Relaxed structures from a DFT study of TiN (Fm-3m); under a constant hydrostatic tension of 2 GPa, in shear on (110) along [1-10]

They can include metastable forms, forms that only their symmetry keeps from distorting, and reference structures, such as a clean host or a free molecule. Many lattices were held, and may come from another functional.

The crystal (TiN), relaxed in r2SCAN with the lattice free, under a hydrostatic tension of 2 GPa:
{"group": "Fm-3m", "cell": {"a": 4.241}, "sites": [["N", "4b", 0, 0, 0.5], ["Ti", "4a", 0, 0, 0]]}

The crystal (TiN), relaxed in r2SCAN with its shear strain held at 1.4% and its other strains free, under a hydrostatic tension of 2 GPa:
{"group": "Fmmm", "cell": {"a": 4.212, "b": 4.241, "c": 4.272}, "sites": [["N", "4b", 0, 0, 0.5], ["Ti", "4a", 0, 0, 0]]}

The crystal (TiN), relaxed in r2SCAN with its shear strain held at 3.5% and its other strains free, under a hydrostatic tension of 2 GPa:
{"group": "C2/m", "cell": {"a": 4.172, "b": 4.24, "c": 3.0, "beta": 133.95}, "sites": [["N", "2b", 0, 0.5, 0], ["Ti", "2a", 0, 0, 0]]}

The crystal (TiN), relaxed in r2SCAN with its shear strain held at 7% and its other strains free, under a hydrostatic tension of 2 GPa:
{"group": "C2/m", "cell": {"a": 4.114, "b": 4.239, "c": 3.006, "beta": 132.81}, "sites": [["N", "2b", 0, 0.5, 0], ["Ti", "2a", 0, 0, 0]]}

The crystal (TiN), relaxed in r2SCAN with its shear strain held at 10.5% and its other strains free, under a hydrostatic tension of 2 GPa:
{"group": "C2/m", "cell": {"a": 4.067, "b": 4.234, "c": 3.013, "beta": 131.57}, "sites": [["N", "2b", 0, 0.5, 0], ["Ti", "2a", 0, 0, 0]]}

The crystal (TiN), relaxed in r2SCAN with its shear strain held at 14% and its other strains free, under a hydrostatic tension of 2 GPa:
{"group": "C2/m", "cell": {"a": 4.032, "b": 4.226, "c": 3.023, "beta": 130.21}, "sites": [["N", "2b", 0, 0.5, 0], ["Ti", "2a", 0, 0, 0]]}

The crystal (TiN), relaxed in r2SCAN with its shear strain held at 17.5% and its other strains free, under a hydrostatic tension of 2 GPa:
{"group": "C2/m", "cell": {"a": 4.008, "b": 4.212, "c": 3.032, "beta": 128.73}, "sites": [["N", "2b", 0, 0.5, 0], ["Ti", "2a", 0, 0, 0]]}

The crystal (TiN), relaxed in r2SCAN with its shear strain held at 24.5% and its other strains free, under a hydrostatic tension of 2 GPa:
{"group": "C2/m", "cell": {"a": 3.986, "b": 4.175, "c": 3.064, "beta": 125.75}, "sites": [["N", "2b", 0, 0.5, 0], ["Ti", "2a", 0, 0, 0]]}

The crystal (TiN), relaxed in r2SCAN with its shear strain held at 21% and its other strains free, under a hydrostatic tension of 2 GPa:
{"group": "C2/m", "cell": {"a": 3.993, "b": 4.194, "c": 3.047, "beta": 127.25}, "sites": [["N", "2b", 0, 0.5, 0], ["Ti", "2a", 0, 0, 0]]}

The crystal (TiN), relaxed in PBEsol with the lattice free, under a hydrostatic tension of 2 GPa:
{"group": "Fm-3m", "cell": {"a": 4.213}, "sites": [["N", "4b", 0, 0, 0.5], ["Ti", "4a", 0, 0, 0]]}

The crystal (TiN), relaxed in PBEsol with its shear strain held at 1.4% and its other strains free, under a hydrostatic tension of 2 GPa:
{"group": "C2/m", "cell": {"a": 4.185, "b": 4.213, "c": 2.979, "beta": 134.59}, "sites": [["N", "2b", 0, 0.5, 0], ["Ti", "2a", 0, 0, 0]]}

The crystal (TiN), relaxed in PBEsol with its shear strain held at 3.5% and its other strains free, under a hydrostatic tension of 2 GPa:
{"group": "C2/m", "cell": {"a": 4.145, "b": 4.213, "c": 2.981, "beta": 133.95}, "sites": [["N", "2b", 0, 0.5, 0], ["Ti", "2a", 0, 0, 0]]}

The crystal (TiN), relaxed in PBEsol with its shear strain held at 7% and its other strains free, under a hydrostatic tension of 2 GPa:
{"group": "C2/m", "cell": {"a": 4.087, "b": 4.211, "c": 2.985, "beta": 132.79}, "sites": [["N", "2b", 0, 0.5, 0], ["Ti", "2a", 0, 0, 0]]}

The crystal (TiN), relaxed in PBEsol with its shear strain held at 10.5% and its other strains free, under a hydrostatic tension of 2 GPa:
{"group": "C2/m", "cell": {"a": 4.04, "b": 4.207, "c": 2.99, "beta": 131.5}, "sites": [["N", "2b", 0, 0.5, 0], ["Ti", "2a", 0, 0, 0]]}

The crystal (TiN), relaxed in PBEsol with its shear strain held at 14% and its other strains free, under a hydrostatic tension of 2 GPa:
{"group": "C2/m", "cell": {"a": 4.007, "b": 4.199, "c": 2.999, "beta": 130.11}, "sites": [["N", "2b", 0, 0.5, 0], ["Ti", "2a", 0, 0, 0]]}

The crystal (TiN), relaxed in PBEsol with its shear strain held at 17.5% and its other strains free, under a hydrostatic tension of 2 GPa:
{"group": "C2/m", "cell": {"a": 3.984, "b": 4.184, "c": 3.007, "beta": 128.61}, "sites": [["N", "2b", 0, 0.5, 0], ["Ti", "2a", 0, 0, 0]]}

The crystal (TiN), relaxed in PBEsol with its shear strain held at 24.5% and its other strains free, under a hydrostatic tension of 2 GPa:
{"group": "C2/m", "cell": {"a": 3.963, "b": 4.149, "c": 3.036, "beta": 125.58}, "sites": [["N", "2b", 0, 0.5, 0], ["Ti", "2a", 0, 0, 0]]}

The crystal (TiN), relaxed in PBEsol with its shear strain held at 21% and its other strains free, under a hydrostatic tension of 2 GPa:
{"group": "C2/m", "cell": {"a": 3.97, "b": 4.167, "c": 3.021, "beta": 127.11}, "sites": [["N", "2b", 0, 0.5, 0], ["Ti", "2a", 0, 0, 0]]}

The crystal (TiN), relaxed in RPBE with the lattice free, under a hydrostatic tension of 2 GPa:
{"group": "Fm-3m", "cell": {"a": 4.284}, "sites": [["N", "4b", 0, 0, 0.5], ["Ti", "4a", 0, 0, 0]]}

The crystal (TiN), relaxed in RPBE with its shear strain held at 1.4% and its other strains free, under a hydrostatic tension of 2 GPa:
{"group": "Fmmm", "cell": {"a": 4.255, "b": 4.284, "c": 4.314}, "sites": [["N", "4b", 0, 0, 0.5], ["Ti", "4a", 0, 0, 0]]}

The crystal (TiN), relaxed in RPBE with its shear strain held at 3.5% and its other strains free, under a hydrostatic tension of 2 GPa:
{"group": "C2/m", "cell": {"a": 4.214, "b": 4.283, "c": 3.031, "beta": 133.96}, "sites": [["N", "2b", 0, 0.5, 0], ["Ti", "2a", 0, 0, 0]]}

The crystal (TiN), relaxed in RPBE with its shear strain held at 7% and its other strains free, under a hydrostatic tension of 2 GPa:
{"group": "C2/m", "cell": {"a": 4.156, "b": 4.281, "c": 3.036, "beta": 132.81}, "sites": [["N", "2b", 0, 0.5, 0], ["Ti", "2a", 0, 0, 0]]}

The crystal (TiN), relaxed in RPBE with its shear strain held at 10.5% and its other strains free, under a hydrostatic tension of 2 GPa:
{"group": "C2/m", "cell": {"a": 4.109, "b": 4.276, "c": 3.045, "beta": 131.58}, "sites": [["N", "2b", 0, 0.5, 0], ["Ti", "2a", 0, 0, 0]]}

The crystal (TiN), relaxed in RPBE with its shear strain held at 14% and its other strains free, under a hydrostatic tension of 2 GPa:
{"group": "C2/m", "cell": {"a": 4.075, "b": 4.266, "c": 3.056, "beta": 130.23}, "sites": [["N", "2b", 0, 0.5, 0], ["Ti", "2a", 0, 0, 0]]}

The crystal (TiN), relaxed in RPBE with its shear strain held at 17.5% and its other strains free, under a hydrostatic tension of 2 GPa:
{"group": "C2/m", "cell": {"a": 4.052, "b": 4.249, "c": 3.071, "beta": 128.83}, "sites": [["N", "2b", 0, 0.5, 0], ["Ti", "2a", 0, 0, 0]]}

The crystal (TiN), relaxed in RPBE with its shear strain held at 21% and its other strains free, under a hydrostatic tension of 2 GPa:
{"group": "C2/m", "cell": {"a": 4.039, "b": 4.23, "c": 3.091, "beta": 127.43}, "sites": [["N", "2b", 0, 0.5, 0], ["Ti", "2a", 0, 0, 0]]}

The crystal (TiN), relaxed in RPBE with its shear strain held at 24.5% and its other strains free, under a hydrostatic tension of 2 GPa:
{"group": "C2/m", "cell": {"a": 4.032, "b": 4.211, "c": 3.113, "beta": 126.01}, "sites": [["N", "2b", 0, 0.5, 0], ["Ti", "2a", 0, 0, 0]]}

The crystal (TiN), relaxed in RPBE with its shear strain held at 19.04% and its other strains free, under a hydrostatic tension of 2 GPa:
{"group": "C2/m", "cell": {"a": 4.045, "b": 4.241, "c": 3.08, "beta": 128.23}, "sites": [["N", "2b", 0, 0.5, 0], ["Ti", "2a", 0, 0, 0]]}
